Relaxed crystal structures

NaTaSeS (P63mc), relaxed in r2SCAN+rVV10:
{"group": "P6_3mc", "cell": {"a": 3.447, "c": 14.492}, "sites": [["Na", "2a", 0, 0, 0], ["Ta", "2a", 0, 0, 0.2391], ["S", "2b", "1/3", "2/3", 0.1338], ["Se", "2b", "1/3", "2/3", 0.3545]]}

RbNbSeS (P63mc), relaxed in r2SCAN+rVV10:
{"group": "P6_3mc", "cell": {"a": 3.537, "c": 16.461}, "sites": [["Rb", "2a", 0, 0, 0], ["Nb", "2a", 0, 0, 0.2401], ["S", "2b", "1/3", "2/3", 0.149], ["Se", "2b", "1/3", "2/3", 0.3404]]}

LiNbSeS (P63mc), relaxed in r2SCAN+rVV10:
{"group": "P6_3mc", "cell": {"a": 3.43, "c": 13.197}, "sites": [["Li", "2a", 0, 0, 0], ["Nb", "2a", 0, 0, 0.2361], ["S", "2b", "1/3", "2/3", 0.1188], ["Se", "2b", "1/3", "2/3", 0.3642]]}

NaRhSeS (R3m), relaxed in r2SCAN+rVV10:
{"group": "R3m", "cell": {"a": 3.68, "c": 19.136}, "sites": [["Na", "3a", 0, 0, 0], ["Rh", "3a", 0, 0, 0.4889], ["S", "3a", 0, 0, 0.7608], ["Se", "3a", 0, 0, 0.2229]]}

KTaSeS (P63mc), no spin, relaxed in r2SCAN+rVV10:
{"group": "P6_3mc", "cell": {"a": 3.506, "c": 15.68}, "sites": [["K", "2a", 0, 0, 0], ["Ta", "2b", "2/3", "1/3", 0.2376], ["S", "2b", "1/3", "2/3", 0.1425], ["Se", "2b", "1/3", "2/3", 0.343]]}

NaIrSeS (P3m1), relaxed in r2SCAN+rVV10:
{"group": "P3m1", "cell": {"a": 3.711, "c": 6.367}, "sites": [["Na", "1a", 0, 0, 0], ["Ir", "1a", 0, 0, 0.4782], ["S", "1b", "1/3", "2/3", 0.297], ["Se", "1c", "2/3", "1/3", 0.6758]]}

KIrSeS (P-3m1), relaxed in r2SCAN:
{"group": "P-3m1", "cell": {"a": 3.767, "c": 14.152}, "sites": [["K", "2c", 0, 0, 0.241], ["Ir", "1a", 0, 0, 0], ["Ir", "1b", 0, 0, 0.5], ["S", "2d", "1/3", "2/3", 0.078], ["Se", "2d", "2/3", "1/3", 0.4117]]}

NaMoSeS (P-1), relaxed in r2SCAN:
{"group": "P-1", "cell": {"a": 6.867, "b": 7.096, "c": 7.352, "alpha": 75.4, "beta": 76.17, "gamma": 60.61}, "sites": [["Na", "1a", 0, 0, 0], ["Na", "1d", 0.5, 0, 0], ["Na", "1c", 0, 0.5, 0], ["Na", "1e", 0.5, 0.5, 0], ["Mo", "2i", 0.2467, 0.3158, 0.5052], ["Mo", "2i", 0.6957, 0.298, 0.5016], ["S", "2i", 0.3751, 0.3911, 0.7397], ["S", "2i", 0.8863, 0.3593, 0.7141], ["Se", "2i", 0.3859, 0.8915, 0.7013], ["Se", "2i", 0.884, 0.8726, 0.6849]]}

NaMoSeS (P-1), relaxed in r2SCAN+rVV10:
{"group": "P-1", "cell": {"a": 6.841, "b": 7.07, "c": 7.312, "alpha": 75.36, "beta": 76.16, "gamma": 60.59}, "sites": [["Na", "1a", 0, 0, 0], ["Na", "1d", 0.5, 0, 0], ["Na", "1c", 0, 0.5, 0], ["Na", "1e", 0.5, 0.5, 0], ["Mo", "2i", 0.2465, 0.3156, 0.5054], ["Mo", "2i", 0.696, 0.2976, 0.5018], ["S", "2i", 0.3749, 0.3908, 0.7413], ["S", "2i", 0.8861, 0.3589, 0.7158], ["Se", "2i", 0.3854, 0.892, 0.7023], ["Se", "2i", 0.8838, 0.8727, 0.6858]]}

LiNbSeS (R3m), relaxed in r2SCAN+rVV10:
{"group": "R3m", "cell": {"a": 3.424, "c": 19.921}, "sites": [["Li", "3a", 0, 0, 0], ["Nb", "3a", 0, 0, 0.1546], ["S", "3a", 0, 0, 0.4102], ["Se", "3a", 0, 0, 0.5732]]}

LiNbSeS (Pnma), relaxed in r2SCAN+rVV10:
{"group": "Pnma", "cell": {"a": 13.129, "b": 3.433, "c": 5.945}, "sites": [["Li", "4c", -0.0053, 0.25, 0.7764], ["Nb", "4c", 0.2511, 0.25, 0.7499], ["S", "4c", 0.1327, 0.25, 0.0801], ["Se", "4c", 0.379, 0.25, 0.0865]]}
